Relaxed structures: I41/amd Sn(101) on Fm-3m ScB12(110)

4 cells of Sn(101) on 2 of ScB12(110), with [13-1] along [1-1-2]; the film is strained by +3.1% and −3.2% in the plane and +0.6% along its normal. The learned potential PET-MAD placed the film on the substrate, for up to three pairs of terminations. DFT then relaxed up to 6 Å on each side of the interface, with the rest of the substrate held and the rest of the film rigid, and the same atoms of each slab alone.

The interface (B96Sc8Sn40), relaxed in r2SCAN+rVV10:
144
Lattice="5.2314 7.3983 0 -5.2314 7.3983 0 0 0 35.84" pbc="T T F"
B -0.938 2.859 6.54
B -0.943 4.542 6.532
B -2.166 7.397 6.527
B 3.065 7.397 6.527
B -0.938 10.257 6.54
B -0.943 11.94 6.532
B 0.634 2.181 6.575
B 0.617 5.236 6.561
B 0.634 9.579 6.575
B 0.617 12.634 6.561
B -3.57 6.455 6.917
B 1.661 6.455 6.917
B -3.567 8.346 6.92
B 1.664 8.346 6.92
B 0.402 3.705 7.228
B -1.784 5.918 7.176
B 3.448 5.918 7.176
B -1.774 8.875 7.167
B 3.457 8.875 7.167
B 0.402 11.104 7.228
B -0.981 7.396 7.902
B 4.25 7.396 7.902
B -4.507 7.399 8.029
B 0.724 7.399 8.029
Sc 2.587 3.695 8.252
Sc 2.587 11.094 8.252
B -1.764 6.071 8.935
B 3.467 6.071 8.935
B -3.519 6.196 8.903
B 1.712 6.196 8.903
B -3.524 8.598 8.909
B 1.707 8.598 8.909
B -1.767 8.727 8.93
B 3.465 8.727 8.93
B 0.18 3.701 8.959
B 0.18 11.099 8.959
B 0.889 2.378 9.809
B -0.88 2.498 9.765
B -0.878 4.901 9.768
B 0.89 5.022 9.808
B -2.531 7.398 9.78
B 2.7 7.398 9.78
B 0.889 9.776 9.809
B -0.88 9.896 9.765
B -0.878 12.3 9.768
B 0.891 12.42 9.808
Sc 0 0 10.661
B -1.772 3.699 10.661
B 1.772 3.699 10.661
Sc 0 7.398 10.661
B -1.772 11.098 10.661
B 1.772 11.098 10.661
B -2.575 7.401 11.481
B 2.648 7.398 11.489
B -0.866 2.505 11.569
B 0.91 2.472 11.579
B -0.857 4.91 11.565
B 0.926 4.931 11.594
B -0.855 9.886 11.563
B 0.924 9.855 11.589
B -0.861 12.294 11.564
B 0.914 12.331 11.577
B 3.506 6.102 12.345
B -3.478 6.124 12.378
B -1.725 6.107 12.354
B 1.766 6.12 12.419
B -3.479 8.672 12.368
B -1.726 8.697 12.361
B 1.759 8.67 12.42
B 3.498 8.701 12.359
B 0.061 3.713 12.519
B 0.065 11.084 12.507
B -4.408 7.401 13.123
B 0.806 7.393 13.145
B 4.355 7.399 13.14
Sc -2.583 3.775 13.157
B -0.879 7.395 13.156
Sc -2.585 11.039 13.196
B 3.466 6.149 14.094
B -1.771 6.181 14.133
B -3.543 8.558 14.146
B -1.764 8.608 14.136
B 3.466 8.642 14.107
B -3.547 6.246 14.156
B 1.667 6.347 14.236
B 1.665 8.437 14.245
B 0.156 11.049 14.246
B 0.119 3.737 14.263
B 0.805 2.32 15.032
B -0.912 2.398 15.004
B -0.919 5.029 15.039
B -0.902 9.765 15.01
B -0.918 12.378 14.964
B 0.804 12.466 15.026
B 0.784 5.137 15.11
B -2.614 7.402 15.053
B 2.744 7.395 15.083
B 0.791 9.652 15.116
Sc 5.215 7.392 15.427
B 1.639 11.05 15.517
B -1.879 3.66 15.593
B 1.676 3.71 15.578
Sc -0.092 7.374 15.587
B -1.846 11.118 15.64
Sn 0.03 12.502 17.34
Sn 0.109 2.235 17.373
Sn 2.931 7.388 17.4
Sn -2.83 7.499 17.402
Sn -0.944 9.747 17.477
Sn -1.512 4.914 17.585
Sn 1.427 4.944 17.665
Sn 1.863 9.816 18.661
Sn -2.379 11.105 20.226
Sn -3.826 5.66 20.367
Sn -1.049 1.854 20.512
Sn 0.229 7.324 20.484
Sn -1.132 4.764 21.233
Sn 2.944 6.575 21.261
Sn -3.567 8.549 21.261
Sn 0.29 10.27 21.299
Sn 1.387 4.125 23.143
Sn -1.229 7.824 23.143
Sn 2.694 9.674 23.143
Sn 0.079 13.373 23.143
Sn 0.25 1.47 24.034
Sn -2.365 5.169 24.034
Sn 1.558 7.018 24.034
Sn -1.058 10.717 24.034
Sn -0.095 4.61 25.941
Sn 3.829 6.46 25.941
Sn -2.71 8.309 25.941
Sn 1.213 10.159 25.941
Sn -1.226 1.961 26.878
Sn -3.842 5.66 26.878
Sn 0.082 7.509 26.878
Sn -2.534 11.208 26.878
Sn -1.438 5.016 28.707
Sn 2.486 6.865 28.707
Sn -4.054 8.715 28.707
Sn -0.13 10.564 28.707
Sn 1.293 4.221 29.569
Sn -1.323 7.92 29.569
Sn 2.601 9.77 29.569
Sn -0.015 13.469 29.569

The strained slab of I41/amd Sn(101) alone (Sn40), relaxed in r2SCAN+rVV10:
40
Lattice="5.2314 7.3983 0 -5.2314 7.3983 0 0 0 25.6" pbc="T T F"
Sn -2.137 5.425 6.924
Sn 1.787 7.282 6.925
Sn -0.829 10.98 6.921
Sn 0.495 1.726 6.968
Sn 0.567 4.654 7.704
Sn 4.487 6.495 7.703
Sn -2.025 8.34 7.698
Sn 1.87 10.196 7.706
Sn -1.02 2.17 9.59
Sn -3.621 5.865 9.576
Sn 0.31 7.715 9.586
Sn -2.314 11.414 9.577
Sn -0.793 5.063 10.464
Sn 3.132 6.905 10.466
Sn -3.411 8.759 10.453
Sn 0.512 10.61 10.466
Sn 1.489 4.464 12.359
Sn -1.126 8.163 12.359
Sn 2.797 10.013 12.359
Sn 0.181 13.712 12.359
Sn 0.353 1.809 13.249
Sn -2.263 5.508 13.249
Sn 1.661 7.357 13.249
Sn -0.955 11.056 13.249
Sn 0.008 4.949 15.157
Sn 3.932 6.799 15.157
Sn -2.608 8.648 15.157
Sn 1.316 10.498 15.157
Sn -1.123 2.3 16.094
Sn 2.8 4.149 16.094
Sn -3.739 5.999 16.094
Sn 0.185 7.848 16.094
Sn -1.335 5.355 17.922
Sn 2.588 7.204 17.922
Sn -3.951 9.054 17.922
Sn -0.027 10.903 17.922
Sn 1.395 4.56 18.784
Sn -1.22 8.259 18.784
Sn 2.703 10.109 18.784
Sn 0.087 13.808 18.784

The interface (B96Sc8Sn40), relaxed in r2SCAN+rVV10:
144
Lattice="5.2314 7.3983 0 -5.2314 7.3983 0 0 0 38.4" pbc="T T F"
B 2.054 3.696 7.693
Sc -5.046 7.399 7.692
Sc 0.185 7.399 7.692
B 2.054 11.094 7.693
B -1.57 3.702 7.777
B -1.57 11.1 7.777
B -0.73 2.266 8.132
B -0.729 5.135 8.131
B -0.73 9.665 8.132
B -0.729 12.533 8.131
B 0.916 2.587 8.246
B 0.918 4.817 8.248
B 0.916 9.985 8.246
B 0.918 12.215 8.248
B -2.882 7.402 8.367
B 2.35 7.402 8.367
B -1.607 6.394 8.953
B 3.624 6.394 8.953
B -1.607 8.408 8.955
B 3.624 8.408 8.955
B -0.319 3.701 9.063
B -3.387 6.004 9.145
B 1.844 6.004 9.145
B -3.388 8.796 9.143
B 1.843 8.796 9.143
B -0.319 11.1 9.063
B -4.236 7.399 10.007
B 0.995 7.399 10.007
B -0.725 7.4 10.052
B 4.506 7.4 10.052
Sc 2.582 3.699 10.194
Sc 2.582 11.097 10.194
B -0.133 3.701 10.784
B -1.711 6.141 10.815
B 3.521 6.141 10.815
B -1.709 8.658 10.815
B 3.523 8.658 10.815
B -0.133 11.099 10.784
B -3.46 6.068 10.887
B 1.771 6.068 10.887
B -3.461 8.73 10.887
B 1.77 8.73 10.887
B -0.885 2.42 11.709
B 0.875 2.504 11.684
B 0.874 4.896 11.686
B -0.886 4.98 11.708
B -2.642 7.399 11.714
B 2.589 7.399 11.714
B -0.885 9.819 11.709
B 0.875 9.903 11.684
B 0.874 12.295 11.686
B -0.887 12.378 11.708
Sc -0.026 7.303 12.44
B -1.817 11.086 12.521
B 1.719 3.72 12.624
Sc -5.135 7.519 12.552
B -1.798 3.715 12.707
B 1.684 11.076 12.787
B 0.795 4.981 13.448
B -2.574 7.506 13.418
B 0.768 9.632 13.397
B 0.83 12.482 13.438
B -1.02 2.373 13.515
B 0.78 2.47 13.467
B -0.937 5.076 13.456
B 2.799 7.293 13.473
B -0.944 10.003 13.516
B -0.968 12.135 13.575
B 1.566 6.288 14.236
B 1.55 8.289 14.218
B -0.208 3.704 14.306
B -3.47 6.255 14.324
B -1.708 6.299 14.32
B -3.538 8.726 14.297
B -1.732 8.742 14.336
B 0.287 11.08 14.285
B 3.31 5.902 14.461
B 3.252 8.674 14.503
Sc 2.502 3.603 15.047
B 4.274 7.28 14.975
Sc -2.593 3.85 15.119
B -4.469 7.478 15.077
B 0.832 7.329 15.568
B -0.89 7.491 15.562
B 1.74 5.823 15.946
B 1.888 8.719 15.927
B -0.387 3.501 16.02
B 0.393 11.295 15.995
B -1.814 6.118 16.071
B -3.539 8.645 16.132
B -1.682 8.992 16.073
B 3.507 6.185 16.223
B -3.559 6.566 16.202
B 3.559 8.18 16.257
B 0.836 4.48 16.715
B 0.882 2.661 16.826
B 1.043 9.969 16.774
B -0.812 10.349 16.766
B -0.857 12.151 16.839
B 0.711 12.771 16.819
B -0.636 1.956 16.878
B -0.964 4.852 16.857
B 2.181 7.224 16.864
B -2.229 7.593 16.862
Sn 2.045 9.894 18.882
Sn 1.313 4.104 19.044
Sn -1.402 7.841 18.997
Sn -1.88 4.949 19.065
Sn 1.455 7.054 19.066
Sn 0.44 13.372 19.117
Sn -0.228 1.54 19.236
Sn -1.165 10.793 19.154
Sn -3.05 8.332 21.447
Sn 3.276 6.535 21.46
Sn -0.467 4.663 21.613
Sn 0.837 10.206 21.588
Sn 2.3 3.79 22.419
Sn -0.308 7.571 22.445
Sn 3.642 9.376 22.394
Sn 0.912 13.153 22.382
Sn 0.703 1.397 24.276
Sn -1.913 5.096 24.276
Sn 2.011 6.946 24.276
Sn -0.605 10.645 24.276
Sn 0.874 4.291 25.166
Sn -1.741 7.99 25.166
Sn 2.182 9.839 25.166
Sn -0.434 13.539 25.166
Sn -0.778 1.883 27.074
Sn -3.394 5.582 27.074
Sn 0.529 7.431 27.074
Sn -2.086 11.13 27.074
Sn -0.602 4.782 28.011
Sn 3.322 6.631 28.011
Sn -3.217 8.481 28.011
Sn 0.706 10.33 28.011
Sn 1.802 4.138 29.839
Sn -0.814 7.837 29.839
Sn 3.11 9.686 29.839
Sn 0.494 13.386 29.839
Sn 0.609 1.493 30.701
Sn -2.007 5.192 30.701
Sn 1.917 7.042 30.701
Sn -0.699 10.741 30.701
